Relaxed structures from a DFT study of Cl substituting for Al at the coincidence interface of NiAl(110) with O-terminated α-quartz SiO2(0001)

They can include metastable forms and reference structures, such as a clean host or a free molecule. Learned potentials proposed many of the starting structures, and made any amorphous part.

A slab (Al91ClNi92O96Si40, net moment 1.6 μB), relaxed in r2SCAN with the first 54 atoms held:
320
Lattice="8.5906 0 0 0 20.2483 0 0 0 36.5" pbc="T T F"
Si 1.721 12.199 15.049
O 2.204 10.683 15.067
Si 1.805 7.101 15.336
Si 5.924 9.851 15.316
Si 1.688 17.089 15.341
Si 6.051 14.707 15.378
Si 6.151 19.43 15.353
Si 1.35 2.234 15.541
Si 5.831 4.633 15.468
O 5.475 0.411 16.125
O 1.165 8.38 16.137
O 6.087 8.532 16.229
O 5.422 11.062 16.289
O 6.557 13.489 16.318
O 2.344 15.921 16.283
O 1.01 3.581 16.354
O 2.326 6.003 16.386
O 5.229 15.69 16.383
O 0.728 17.831 16.438
O 6.41 18.176 16.367
O 6.87 3.853 16.504
Al 2.36 9.73 16.47
O 1.416 0.973 16.603
O 4.889 5.296 16.65
O 1.46 12.817 16.575
Al 8.49 4.444 17.481
Al 3.287 5 17.531
Al 5.874 12.322 17.498
Al 5.809 16.915 17.548
Al 3.006 16.685 17.829
Al 0.069 16.781 17.811
Al 0.117 0.612 17.944
Al 2.833 0.674 17.907
Al 5.644 0.659 17.853
Al 0.334 8.46 17.875
Al 0.188 12.48 17.932
Al 2.891 12.56 17.924
Ni 1.487 14.754 17.912
Al 5.774 8.43 17.958
Ni 4.417 14.513 18.017
Ni 7.367 14.653 18.017
Al 5.869 4.613 18.116
Ni 4.17 10.477 18.078
Ni 1.561 18.764 18.133
Ni 7.201 18.951 18.122
Ni 7.101 2.482 18.219
Ni 1.925 3.15 18.195
Ni 1.363 6.28 18.234
Ni 4.206 18.799 18.171
Ni 4.3 2.659 18.31
Ni 7.466 6.517 18.319
Ni 7.521 10.481 18.267
Ni 2.962 8.428 18.371
Ni 1.549 10.507 18.466
O 3.619 18.618 6.504
O 4.514 12.817 6.594
O 8.092 16.007 6.604
O 0.291 10.149 6.721
O 0.008 0.394 6.842
O 4.613 2.854 6.845
O 8.557 5.291 6.85
O 4.348 7.27 6.87
O 5.251 11.876 7.678
O 0.923 4.362 7.766
O 5.013 16.924 7.788
O 0.911 19.724 7.815
O 5.273 1.83 7.907
O 0.966 9.304 7.918
Si 7.526 16.324 8.049
Si 3.849 18.122 8.016
O 5.217 6.63 8.068
Si 4.05 12.869 8.143
Si 8.335 10.337 8.232
O 6.292 17.476 8.171
Si 8.287 0.369 8.429
Si 4.067 2.82 8.366
Si 8.296 5.2 8.44
Si 3.971 7.627 8.402
O 2.629 12.287 8.579
O 6.917 9.771 8.678
O 6.962 14.955 8.742
O 2.58 17.402 8.699
O 2.621 2.279 8.757
O 7.056 4.423 9.072
O 2.669 7.04 9.105
O 4.365 9.041 9.065
O 0.115 11.643 9.105
O 4.424 14.099 9.107
O 8.553 17.045 9.089
O 4.403 19.228 9.071
O 7.015 19.92 9.057
O 0.129 1.6 9.385
O 4.447 3.979 9.424
O 0.092 6.423 9.422
Si 5.734 9.573 9.749
Si 1.529 12.128 9.747
Si 5.808 14.618 9.795
Si 1.382 17.335 9.763
Si 5.695 19.638 9.929
Si 1.565 2.074 9.953
Si 5.846 4.386 10.13
Si 1.427 6.998 10.13
O 5.404 10.953 10.512
O 1.347 13.518 10.525
O 1.287 18.725 10.611
O 5.352 0.792 10.682
O 1.101 8.477 10.689
O 5.471 15.913 10.69
O 1.327 3.461 10.762
O 5.669 5.838 10.816
O 6.234 8.461 10.814
O 2.007 10.986 10.79
O 6.307 13.432 10.78
O 1.711 16.149 10.816
O 2.147 0.959 10.963
O 6 18.515 11.057
O 6.157 3.275 11.268
O 1.823 5.999 11.356
Si 1.655 9.666 11.636
Si 5.829 12.112 11.555
Si 1.588 14.736 11.551
Si 6.063 7.13 11.69
Si 5.788 17.074 11.746
Si 1.777 19.813 11.689
Si 5.725 1.824 11.849
Si 1.515 4.524 11.953
O 3.014 9.156 12.33
O 2.977 14.537 12.372
O 7.461 6.893 12.469
O 7.064 11.631 12.46
O 4.531 12.422 12.475
O 0.285 14.746 12.535
O 3.07 19.315 12.512
O 7.151 16.767 12.577
O 4.381 2.006 12.743
O 0.517 10.003 12.728
O 4.488 17.106 12.729
O 0.581 20.116 12.73
O 6.929 1.28 12.767
O 0.125 4.592 12.815
O 4.872 7.339 12.763
O 2.749 4.113 12.926
Si 3.886 13.626 13.338
Si 3.948 8.472 13.431
Si 8.174 15.881 13.443
Si 8.122 11.024 13.493
Si 3.876 18.368 13.533
Si 8.121 0.66 13.641
Si 8.047 5.869 13.561
Si 3.683 3.058 13.72
O 0.822 16.733 14.042
O 4.851 9.607 14.132
O 5.101 14.36 14.113
O 5.176 19.107 14.118
O 0.359 12.251 14.18
O 0.23 1.9 14.435
O 0.664 6.548 14.374
O 4.873 3.827 14.5
O 2.901 13.115 14.499
O 6.825 5.526 14.576
O 3.068 7.731 14.569
O 7.354 10.218 14.66
O 7.587 19.859 14.744
O 2.796 2.309 14.84
O 7.402 15.331 14.755
O 2.925 17.974 14.787
Ni 7.177 16.689 19.719
Ni 4.482 12.616 19.766
Ni 7.212 12.616 19.826
Ni 4.454 16.677 19.779
Ni 7.222 0.532 19.929
Al 0.119 14.621 19.904
Al 2.966 14.636 19.874
Al 5.851 14.646 19.902
Ni 1.525 16.65 19.851
Ni 1.517 0.434 19.988
Ni 4.359 0.492 19.994
Al 0.159 2.538 19.959
Ni 7.343 4.529 20.018
Ni 4.296 4.555 20.011
Al 5.811 6.529 20.036
Al 2.99 6.614 20.003
Ni 7.272 8.548 19.998
Al 5.836 10.589 19.983
Ni 1.553 12.592 20.021
Al 0.063 18.697 19.988
Al 5.801 18.742 19.994
Al 5.795 2.544 20.128
Ni 1.556 4.579 20.133
Ni 4.518 8.581 20.128
Al 2.919 18.687 20.06
Al 2.912 2.477 20.174
Al 0.159 6.574 20.215
Ni 1.482 8.597 20.249
Al 0.076 10.597 20.238
Al 3.062 10.559 20.169
Ni 1.546 14.634 21.889
Ni 7.24 14.643 21.927
Ni 4.419 14.658 21.9
Al 0.065 16.654 21.901
Al 2.98 16.655 21.908
Al 5.836 16.674 21.914
Al 0.08 0.472 22.005
Al 5.823 0.475 22.023
Ni 7.288 2.499 22.02
Ni 4.406 6.538 22.044
Al 0.078 12.638 22.013
Al 3.022 12.633 21.994
Al 5.82 12.634 21.955
Ni 1.487 18.678 22.023
Ni 4.403 18.678 22
Ni 7.247 18.694 22.013
Al 2.943 0.457 22.051
Ni 1.485 2.495 22.087
Ni 4.383 2.5 22.084
Al 0.107 4.528 22.108
Al 2.962 4.531 22.114
Al 5.829 4.521 22.061
Ni 7.233 6.524 22.084
Ni 1.589 6.56 22.133
Al 3.002 8.571 22.134
Al 5.864 8.56 22.107
Ni 1.573 10.608 22.137
Ni 4.457 10.594 22.114
Ni 7.202 10.621 22.11
Al 0.075 8.574 22.157
Al 2.972 14.648 23.947
Ni 1.534 16.662 23.905
Ni 1.565 12.609 24.021
Ni 7.217 12.628 24.039
Al 0.104 14.642 23.95
Al 5.82 14.659 23.966
Ni 4.408 16.688 23.983
Ni 7.234 16.671 24.007
Al 0.093 18.698 24.032
Al 2.948 18.701 24.017
Al 5.823 18.696 24.029
Ni 1.508 0.49 24.062
Ni 4.399 0.482 24.053
Ni 7.255 0.48 24.051
Al 0.085 2.512 24.1
Al 2.953 2.502 24.091
Al 5.84 2.493 24.076
Ni 1.53 4.545 24.148
Ni 4.41 4.5 24.117
Ni 7.256 4.529 24.139
Al 2.996 6.546 24.138
Al 5.823 6.538 24.122
Al 0.099 6.552 24.12
Ni 4.423 8.56 24.139
Al 0.095 10.603 24.099
Al 2.99 10.598 24.11
Al 5.837 10.605 24.13
Ni 4.421 12.622 24.091
Ni 1.536 8.58 24.162
Ni 7.262 8.567 24.16
Al 0.175 16.665 25.932
Al 0.096 12.63 25.991
Ni 1.546 14.621 25.967
Ni 4.355 14.688 25.958
Ni 7.285 14.672 25.952
Al 2.912 16.681 25.959
Ni 4.353 18.69 26.015
Ni 7.28 18.662 26.032
Al 5.828 0.414 26.077
Al 0.093 0.484 26.076
Al 2.958 0.481 26.061
Ni 1.534 2.501 26.095
Ni 4.414 2.478 26.102
Ni 7.236 2.483 26.103
Al 2.98 4.519 26.139
Al 5.822 4.528 26.142
Ni 1.559 6.562 26.115
Ni 7.244 6.563 26.125
Al 2.99 8.587 26.138
Al 5.822 8.581 26.149
Ni 1.529 10.601 26.103
Ni 4.412 10.61 26.099
Ni 7.265 10.611 26.11
Al 2.999 12.623 26.113
Al 5.79 16.675 26.117
Ni 1.532 18.724 26.077
Al 0.099 4.543 26.166
Ni 4.402 6.568 26.175
Al 0.105 8.555 26.191
Al 5.782 12.705 26.207
Ni 1.482 12.643 27.924
Ni 7.356 12.614 27.943
Ni 4.171 16.613 27.945
Ni 7.475 16.691 27.869
Ni 1.565 0.476 27.987
Ni 4.405 0.511 28.009
Ni 7.215 0.525 28.017
Ni 1.558 4.479 28.049
Ni 5.874 14.769 27.951
Ni 1.499 16.718 28.029
Ni 5.796 18.593 28.046
Ni 7.247 4.503 28.052
Ni 4.391 4.574 28.064
Ni 0.119 6.481 28.093
Ni 1.59 8.635 28.089
Ni 4.396 8.641 28.08
Ni 7.229 8.614 28.098
Al 0.079 14.607 28.052
Al 2.975 14.593 28.074
Al 0.038 18.812 28.118
Al 0.1 2.479 28.196
Al 2.979 2.503 28.219
Al 5.813 2.545 28.224
Al 0.115 10.645 28.22
Al 5.855 10.634 28.162
Al 2.962 10.674 28.163
Al 3.057 18.723 28.178
Al 2.883 6.565 28.254
Al 5.898 6.569 28.257
Al 5.856 16.707 29.543
Al 0.128 7.996 29.79
Al 5.81 20.106 29.804
Al 0.028 16.684 29.948
Cl 5.789 20.165 31.906

A slab (Al91ClNi92O96Si40, net moment 1.6 μB), relaxed in r2SCAN with the first 54 atoms held:
320
Lattice="8.5906 0 0 0 20.2483 0 0 0 36.5" pbc="T T F"
Si 1.721 12.199 15.049
O 2.204 10.683 15.067
Si 1.805 7.101 15.336
Si 5.924 9.851 15.316
Si 1.688 17.089 15.341
Si 6.051 14.707 15.378
Si 6.151 19.43 15.353
Si 1.35 2.234 15.541
Si 5.831 4.633 15.468
O 5.475 0.411 16.125
O 1.165 8.38 16.137
O 6.087 8.532 16.229
O 5.422 11.062 16.289
O 6.557 13.489 16.318
O 2.344 15.921 16.283
O 1.01 3.581 16.354
O 2.326 6.003 16.386
O 5.229 15.69 16.383
O 0.728 17.831 16.438
O 6.41 18.176 16.367
O 6.87 3.853 16.504
Al 2.36 9.73 16.47
O 1.416 0.973 16.603
O 4.889 5.296 16.65
O 1.46 12.817 16.575
Al 8.49 4.444 17.481
Al 3.287 5 17.531
Al 5.874 12.322 17.498
Al 5.809 16.915 17.548
Al 3.006 16.685 17.829
Al 0.069 16.781 17.811
Al 0.117 0.612 17.944
Al 2.833 0.674 17.907
Al 5.644 0.659 17.853
Al 0.334 8.46 17.875
Al 0.188 12.48 17.932
Al 2.891 12.56 17.924
Ni 1.487 14.754 17.912
Al 5.774 8.43 17.958
Ni 4.417 14.513 18.017
Ni 7.367 14.653 18.017
Al 5.869 4.613 18.116
Ni 4.17 10.477 18.078
Ni 1.561 18.764 18.133
Ni 7.201 18.951 18.122
Ni 7.101 2.482 18.219
Ni 1.925 3.15 18.195
Ni 1.363 6.28 18.234
Ni 4.206 18.799 18.171
Ni 4.3 2.659 18.31
Ni 7.466 6.517 18.319
Ni 7.521 10.481 18.267
Ni 2.962 8.428 18.371
Ni 1.549 10.507 18.466
O 3.62 18.619 6.503
O 4.513 12.818 6.593
O 8.093 16.007 6.605
O 0.293 10.145 6.723
O 0.01 0.39 6.844
O 4.61 2.857 6.843
O 8.557 5.291 6.85
O 4.347 7.271 6.869
O 5.251 11.877 7.676
O 0.922 4.361 7.766
O 5.013 16.924 7.788
O 0.913 19.722 7.818
O 5.271 1.831 7.903
O 0.967 9.302 7.922
Si 7.526 16.324 8.05
Si 3.849 18.122 8.016
O 5.216 6.63 8.068
Si 4.05 12.869 8.143
Si 8.336 10.336 8.233
O 6.291 17.476 8.171
Si 8.289 0.366 8.43
Si 4.066 2.82 8.364
Si 8.296 5.2 8.441
Si 3.97 7.628 8.401
O 2.628 12.287 8.579
O 6.917 9.77 8.678
O 6.962 14.955 8.741
O 2.579 17.403 8.698
O 2.62 2.278 8.757
O 7.056 4.422 9.072
O 2.668 7.041 9.104
O 4.365 9.041 9.066
O 0.115 11.643 9.105
O 4.423 14.099 9.107
O 8.552 17.045 9.09
O 4.403 19.228 9.071
O 7.016 19.918 9.058
O 0.129 1.598 9.385
O 4.447 3.979 9.424
O 0.092 6.423 9.422
Si 5.734 9.573 9.749
Si 1.529 12.127 9.747
Si 5.807 14.618 9.795
Si 1.382 17.335 9.763
Si 5.695 19.638 9.929
Si 1.565 2.073 9.953
Si 5.845 4.386 10.13
Si 1.427 6.998 10.13
O 5.404 10.953 10.512
O 1.348 13.517 10.525
O 1.287 18.725 10.611
O 5.353 0.792 10.681
O 1.101 8.476 10.69
O 5.47 15.913 10.69
O 1.327 3.46 10.762
O 5.668 5.838 10.815
O 6.233 8.46 10.813
O 2.007 10.986 10.79
O 6.307 13.432 10.779
O 1.712 16.149 10.814
O 2.147 0.958 10.963
O 6 18.515 11.059
O 6.157 3.275 11.268
O 1.823 5.998 11.355
Si 1.654 9.666 11.636
Si 5.829 12.111 11.555
Si 1.589 14.736 11.551
Si 6.062 7.129 11.69
Si 5.788 17.074 11.747
Si 1.778 19.813 11.689
Si 5.726 1.823 11.849
Si 1.516 4.523 11.953
O 3.014 9.156 12.33
O 2.978 14.538 12.372
O 7.461 6.892 12.469
O 7.064 11.632 12.461
O 4.531 12.422 12.475
O 0.285 14.746 12.534
O 3.071 19.315 12.512
O 7.151 16.767 12.577
O 4.382 2.005 12.743
O 0.517 10.004 12.728
O 4.488 17.105 12.731
O 0.582 20.116 12.731
O 6.93 1.279 12.766
O 0.125 4.592 12.815
O 4.872 7.338 12.763
O 2.749 4.112 12.925
Si 3.886 13.626 13.338
Si 3.948 8.472 13.431
Si 8.174 15.881 13.443
Si 8.121 11.024 13.493
Si 3.877 18.368 13.533
Si 8.122 0.66 13.641
Si 8.047 5.868 13.561
Si 3.683 3.057 13.719
O 0.822 16.733 14.042
O 4.851 9.607 14.132
O 5.101 14.36 14.114
O 5.176 19.107 14.118
O 0.358 12.252 14.181
O 0.23 1.9 14.435
O 0.664 6.549 14.374
O 4.873 3.827 14.5
O 2.901 13.115 14.499
O 6.825 5.526 14.576
O 3.068 7.731 14.57
O 7.354 10.218 14.66
O 7.587 19.859 14.745
O 2.796 2.309 14.84
O 7.402 15.331 14.755
O 2.925 17.975 14.787
Ni 7.177 16.691 19.719
Ni 4.48 12.615 19.77
Ni 7.213 12.614 19.829
Ni 1.525 16.652 19.849
Ni 4.454 16.678 19.779
Ni 7.221 0.534 19.932
Al 0.12 14.621 19.902
Al 2.963 14.636 19.871
Al 5.852 14.645 19.899
Ni 1.516 0.437 19.986
Ni 4.361 0.493 19.997
Al 0.157 2.539 19.964
Ni 7.34 4.529 20.021
Ni 4.299 4.554 20.016
Al 5.81 6.529 20.037
Al 2.99 6.612 20.005
Ni 7.273 8.546 19.998
Al 5.836 10.587 19.978
Ni 1.552 12.591 20.019
Al 0.062 18.699 19.986
Al 5.801 18.743 19.991
Al 5.795 2.544 20.131
Ni 1.557 4.576 20.14
Ni 4.517 8.579 20.129
Al 2.919 18.69 20.057
Al 2.913 2.479 20.178
Al 0.159 6.57 20.216
Ni 1.48 8.594 20.246
Al 0.077 10.595 20.237
Al 3.061 10.557 20.167
Ni 1.545 14.635 21.886
Ni 7.243 14.64 21.92
Ni 4.416 14.657 21.892
Al 0.066 16.655 21.897
Al 2.977 16.655 21.903
Al 5.835 16.671 21.91
Al 0.074 0.475 22.005
Al 5.823 0.475 22.027
Ni 7.282 2.501 22.035
Ni 4.406 6.54 22.05
Al 0.081 12.638 22.012
Al 3.018 12.633 21.992
Al 5.82 12.637 21.953
Ni 1.487 18.684 22.015
Ni 4.407 18.673 21.994
Ni 7.242 18.69 22.008
Al 2.949 0.459 22.051
Ni 1.486 2.497 22.092
Ni 4.387 2.499 22.094
Al 0.108 4.528 22.114
Al 2.961 4.531 22.123
Al 5.827 4.522 22.068
Ni 7.232 6.525 22.087
Ni 1.59 6.559 22.138
Al 3.002 8.571 22.133
Al 5.864 8.563 22.105
Ni 1.572 10.605 22.136
Ni 4.458 10.602 22.104
Ni 7.201 10.626 22.104
Al 0.075 8.573 22.154
Al 0.105 14.642 23.946
Al 2.97 14.647 23.942
Ni 1.535 16.664 23.903
Ni 1.507 0.494 24.039
Ni 1.564 12.609 24.022
Ni 7.218 12.632 24.036
Al 5.819 14.659 23.957
Ni 4.404 16.686 23.972
Ni 7.236 16.67 23.996
Al 0.092 18.699 24.021
Al 2.948 18.703 24.005
Al 5.821 18.693 24.033
Ni 4.411 0.483 24.064
Ni 7.242 0.481 24.064
Al 0.076 2.515 24.106
Al 2.963 2.504 24.101
Al 5.836 2.498 24.104
Ni 4.408 4.508 24.124
Ni 7.256 4.535 24.139
Al 2.999 6.546 24.147
Al 5.821 6.539 24.131
Al 0.099 6.552 24.119
Ni 4.425 8.564 24.133
Al 0.093 10.604 24.094
Al 2.991 10.598 24.103
Al 5.837 10.608 24.124
Ni 4.42 12.623 24.085
Ni 1.53 4.543 24.167
Ni 1.536 8.581 24.157
Ni 7.26 8.572 24.152
Ni 4.354 14.683 25.947
Ni 7.284 14.672 25.945
Al 0.177 16.657 25.924
Al 2.945 0.48 26.044
Al 0.094 12.631 25.988
Ni 1.547 14.619 25.97
Al 2.912 16.672 25.958
Ni 4.322 18.694 26.011
Ni 7.304 18.662 26.031
Al 5.828 0.392 26.108
Al 0.107 0.479 26.053
Ni 1.53 2.504 26.077
Ni 7.234 2.489 26.149
Al 5.821 4.523 26.148
Ni 1.556 6.562 26.11
Ni 7.251 6.557 26.126
Al 2.988 8.588 26.132
Al 5.826 8.594 26.14
Ni 1.53 10.603 26.096
Ni 4.409 10.611 26.091
Ni 7.265 10.616 26.104
Al 2.999 12.621 26.104
Al 5.785 16.666 26.087
Ni 1.532 18.711 26.054
Ni 4.418 2.482 26.157
Al 0.092 4.545 26.191
Al 2.985 4.522 26.172
Ni 4.402 6.56 26.208
Al 0.106 8.559 26.184
Al 5.78 12.707 26.199
Ni 1.484 12.646 27.919
Ni 7.349 12.619 27.938
Ni 4.183 16.587 27.943
Ni 7.457 16.658 27.85
Ni 1.557 0.441 27.977
Ni 4.345 0.474 28.029
Ni 7.295 0.488 28.028
Ni 5.87 14.754 27.951
Ni 1.492 16.675 28.031
Ni 5.785 18.529 27.957
Ni 1.551 4.487 28.071
Ni 7.238 4.515 28.087
Ni 4.401 4.63 28.124
Ni 0.121 6.501 28.092
Ni 1.584 8.661 28.085
Ni 4.388 8.668 28.073
Ni 7.251 8.661 28.103
Al 0.075 14.595 28.056
Al 2.99 14.571 28.074
Al 0.071 18.758 28.104
Al 5.822 2.409 28.207
Al 0.143 2.462 28.173
Al 2.927 2.48 28.18
Al 5.918 6.674 28.194
Al 0.119 10.666 28.217
Al 2.963 10.693 28.16
Al 5.847 10.656 28.157
Al 3.022 18.675 28.167
Al 2.855 6.592 28.252
Al 5.862 16.719 29.568
Al 5.845 19.965 29.698
Al 0.144 8.001 29.793
Cl 5.768 3.916 29.98
Al 8.583 16.671 29.952

A slab (Al91ClNi92O96Si40, net moment 2 μB), relaxed in r2SCAN with the first 54 atoms held:
320
Lattice="8.5906 0 0 0 20.2483 0 0 0 36.5" pbc="T T F"
Si 1.721 12.199 15.049
O 2.204 10.683 15.067
Si 1.805 7.101 15.336
Si 5.924 9.851 15.316
Si 1.688 17.089 15.341
Si 6.051 14.707 15.378
Si 6.151 19.43 15.353
Si 1.35 2.234 15.541
Si 5.831 4.633 15.468
O 5.475 0.411 16.125
O 1.165 8.38 16.137
O 6.087 8.532 16.229
O 5.422 11.062 16.289
O 6.557 13.489 16.318
O 2.344 15.921 16.283
O 1.01 3.581 16.354
O 2.326 6.003 16.386
O 5.229 15.69 16.383
O 0.728 17.831 16.438
O 6.41 18.176 16.367
O 6.87 3.853 16.504
Al 2.36 9.73 16.47
O 1.416 0.973 16.603
O 4.889 5.296 16.65
O 1.46 12.817 16.575
Al 8.49 4.444 17.481
Al 3.287 5 17.531
Al 5.874 12.322 17.498
Al 5.809 16.915 17.548
Al 3.006 16.685 17.829
Al 0.069 16.781 17.811
Al 0.117 0.612 17.944
Al 2.833 0.674 17.907
Al 5.644 0.659 17.853
Al 0.334 8.46 17.875
Al 0.188 12.48 17.932
Al 2.891 12.56 17.924
Ni 1.487 14.754 17.912
Al 5.774 8.43 17.958
Ni 4.417 14.513 18.017
Ni 7.367 14.653 18.017
Al 5.869 4.613 18.116
Ni 4.17 10.477 18.078
Ni 1.561 18.764 18.133
Ni 7.201 18.951 18.122
Ni 7.101 2.482 18.219
Ni 1.925 3.15 18.195
Ni 1.363 6.28 18.234
Ni 4.206 18.799 18.171
Ni 4.3 2.659 18.31
Ni 7.466 6.517 18.319
Ni 7.521 10.481 18.267
Ni 2.962 8.428 18.371
Ni 1.549 10.507 18.466
O 3.619 18.616 6.502
O 4.516 12.815 6.594
O 8.096 16.003 6.607
O 0.29 10.149 6.719
O 0.007 0.394 6.844
O 4.615 2.852 6.846
O 8.558 5.292 6.849
O 4.348 7.269 6.869
O 5.254 11.876 7.678
O 0.923 4.362 7.765
O 5.015 16.923 7.786
O 0.912 19.726 7.816
O 5.274 1.828 7.909
O 0.966 9.305 7.917
Si 3.851 18.121 8.015
O 5.217 6.63 8.069
Si 4.052 12.869 8.143
Si 7.529 16.322 8.051
Si 8.336 10.338 8.231
O 6.294 17.475 8.169
Si 8.288 0.368 8.431
Si 4.068 2.819 8.366
Si 8.297 5.2 8.44
Si 3.971 7.627 8.401
O 2.631 12.287 8.58
O 6.917 9.772 8.678
O 6.964 14.954 8.745
O 2.583 17.401 8.7
O 2.622 2.279 8.757
O 7.057 4.423 9.071
O 2.669 7.041 9.105
O 4.366 9.041 9.065
O 0.116 11.645 9.104
O 4.424 14.101 9.105
O 8.555 17.045 9.09
O 4.406 19.228 9.068
O 7.019 19.917 9.062
O 0.129 1.6 9.386
O 4.448 3.979 9.425
O 0.093 6.423 9.421
Si 5.735 9.574 9.748
Si 1.53 12.129 9.747
Si 5.807 14.619 9.796
Si 1.384 17.335 9.764
Si 5.696 19.638 9.93
Si 1.565 2.075 9.953
Si 5.846 4.386 10.13
Si 1.427 6.998 10.13
O 5.403 10.953 10.512
O 1.348 13.52 10.523
O 1.29 18.727 10.61
O 5.352 0.792 10.681
O 1.102 8.477 10.688
O 5.468 15.914 10.69
O 1.328 3.462 10.762
O 5.67 5.838 10.816
O 6.234 8.461 10.813
O 2.006 10.988 10.791
O 6.305 13.433 10.781
O 1.712 16.151 10.817
O 2.147 0.96 10.964
O 5.997 18.516 11.06
O 6.158 3.274 11.268
O 1.823 6 11.356
Si 1.654 9.667 11.635
Si 5.829 12.111 11.556
Si 1.589 14.737 11.551
Si 6.063 7.13 11.69
Si 5.787 17.074 11.747
Si 1.778 19.814 11.689
Si 5.726 1.824 11.849
Si 1.516 4.524 11.953
O 3.014 9.157 12.33
O 2.979 14.536 12.371
O 7.461 6.893 12.469
O 7.064 11.631 12.46
O 4.531 12.42 12.477
O 0.286 14.746 12.535
O 3.071 19.315 12.512
O 7.15 16.766 12.577
O 4.383 2.006 12.743
O 0.517 10.003 12.728
O 4.487 17.104 12.732
O 0.582 20.116 12.731
O 6.93 1.279 12.765
O 0.125 4.593 12.814
O 4.872 7.339 12.762
O 2.749 4.113 12.925
Si 3.886 13.625 13.338
Si 3.948 8.473 13.431
Si 8.174 15.881 13.443
Si 8.121 11.023 13.493
Si 3.876 18.368 13.533
Si 8.122 0.66 13.641
Si 8.047 5.869 13.561
Si 3.683 3.058 13.719
O 0.822 16.733 14.042
O 4.851 9.607 14.132
O 5.102 14.36 14.113
O 5.176 19.107 14.118
O 0.359 12.251 14.18
O 0.23 1.9 14.435
O 0.664 6.548 14.374
O 4.873 3.827 14.5
O 2.901 13.115 14.5
O 6.825 5.526 14.576
O 3.068 7.731 14.569
O 7.354 10.218 14.66
O 7.587 19.859 14.744
O 2.796 2.309 14.839
O 7.402 15.331 14.755
O 2.925 17.975 14.787
Ni 7.175 16.691 19.712
Ni 4.482 12.613 19.766
Ni 7.214 12.616 19.83
Ni 1.528 16.651 19.845
Ni 4.453 16.679 19.775
Ni 7.221 0.531 19.932
Al 0.121 14.621 19.9
Al 2.966 14.635 19.871
Al 5.85 14.645 19.899
Ni 1.516 0.435 19.991
Ni 4.361 0.492 19.999
Al 0.157 2.539 19.963
Ni 7.339 4.53 20.021
Ni 4.299 4.555 20.016
Al 5.811 6.528 20.038
Al 2.989 6.611 20.007
Ni 7.273 8.544 19.993
Al 5.838 10.587 19.982
Ni 1.552 12.592 20.02
Al 0.062 18.7 19.989
Al 5.8 18.743 19.997
Al 5.795 2.544 20.13
Ni 1.557 4.576 20.138
Ni 4.519 8.578 20.127
Al 2.921 18.691 20.063
Al 2.914 2.478 20.178
Al 0.157 6.567 20.217
Ni 1.477 8.589 20.241
Al 0.075 10.593 20.237
Al 3.062 10.555 20.166
Ni 1.546 14.631 21.885
Ni 7.243 14.642 21.914
Ni 4.416 14.655 21.894
Al 0.065 16.655 21.884
Al 2.98 16.656 21.901
Al 5.834 16.674 21.901
Al 0.075 0.473 22.011
Al 5.825 0.475 22.03
Ni 7.28 2.501 22.029
Al 0.08 12.637 22.013
Al 3.018 12.631 21.992
Al 5.821 12.633 21.953
Ni 1.487 18.683 22.022
Ni 4.403 18.681 22.017
Ni 7.247 18.699 22.021
Al 2.947 0.459 22.056
Ni 1.482 2.493 22.087
Ni 4.392 2.499 22.092
Al 0.102 4.526 22.113
Al 2.964 4.529 22.121
Al 5.83 4.52 22.07
Ni 4.409 6.538 22.052
Ni 7.231 6.526 22.091
Ni 1.587 6.553 22.139
Al 2.998 8.567 22.128
Al 5.865 8.563 22.103
Ni 1.57 10.6 22.127
Ni 4.455 10.595 22.107
Ni 7.206 10.622 22.111
Al 0.076 8.57 22.154
Al 2.961 14.646 23.947
Al 5.827 14.655 23.946
Ni 1.521 16.662 23.878
Ni 1.558 12.613 24.021
Ni 7.224 12.631 24.047
Al 0.109 14.641 23.951
Ni 4.408 16.684 23.966
Ni 7.247 16.666 23.968
Al 0.1 18.696 24.046
Al 2.941 18.702 24.033
Al 5.827 18.69 24.046
Ni 1.507 0.49 24.056
Ni 4.41 0.467 24.064
Ni 7.246 0.459 24.071
Al 0.08 2.514 24.098
Al 2.955 2.503 24.09
Al 5.841 2.488 24.104
Ni 1.526 4.545 24.148
Ni 4.418 4.503 24.128
Al 2.998 6.546 24.144
Al 5.82 6.543 24.135
Al 0.099 6.553 24.126
Ni 4.419 8.57 24.126
Ni 7.261 8.577 24.15
Al 0.098 10.603 24.095
Al 2.985 10.601 24.099
Al 5.836 10.608 24.124
Ni 4.419 12.625 24.081
Ni 7.25 4.534 24.153
Ni 1.538 8.576 24.157
Ni 4.37 14.684 25.929
Ni 7.28 14.655 25.946
Al 0.164 16.664 25.914
Al 2.896 16.679 25.906
Al 2.944 0.485 26.041
Al 0.102 12.631 25.996
Ni 1.54 14.634 26.021
Al 5.824 16.66 26.05
Al 5.829 0.422 26.123
Al 0.106 0.488 26.056
Ni 1.528 2.527 26.084
Ni 4.393 2.483 26.117
Ni 7.259 2.498 26.125
Al 2.975 4.527 26.142
Ni 1.567 6.569 26.124
Ni 7.239 6.561 26.13
Al 2.99 8.591 26.133
Al 5.818 8.591 26.138
Ni 1.53 10.601 26.1
Ni 4.403 10.613 26.084
Ni 7.267 10.613 26.104
Al 2.989 12.62 26.093
Ni 4.364 18.681 26.051
Ni 7.284 18.67 26.068
Al 5.818 4.528 26.175
Al 0.103 4.558 26.181
Ni 4.4 6.562 26.198
Al 0.103 8.554 26.184
Al 5.776 12.695 26.195
Ni 1.528 18.731 26.156
Ni 4.204 16.601 27.819
Ni 7.441 16.664 27.822
Ni 7.354 12.611 27.933
Ni 1.476 12.668 27.935
Ni 5.852 14.702 27.948
Ni 1.535 16.592 27.926
Ni 1.538 0.481 27.959
Ni 4.31 0.51 28.014
Ni 7.333 0.498 28.026
Al 3.055 14.534 28.046
Ni 1.568 4.504 28.062
Ni 7.247 4.501 28.147
Ni 0.114 6.488 28.1
Ni 1.578 8.652 28.085
Ni 4.384 8.679 28.07
Ni 7.238 8.669 28.088
Al 0.025 14.619 28.115
Ni 5.806 18.552 28.077
Al 0.122 2.498 28.225
Al 2.952 2.512 28.232
Al 5.82 2.471 28.16
Ni 4.365 4.59 28.16
Al 5.904 6.662 28.224
Al 0.123 10.667 28.222
Al 2.957 10.699 28.161
Al 5.841 10.665 28.152
Al 0.022 18.724 28.199
Al 3.063 18.712 28.194
Al 2.879 6.598 28.268
Al 5.822 16.59 29.444
Al 5.81 20.17 29.688
Al 0.105 8.014 29.785
Al 5.821 4.553 29.997
Cl 1.57 17.853 29.97
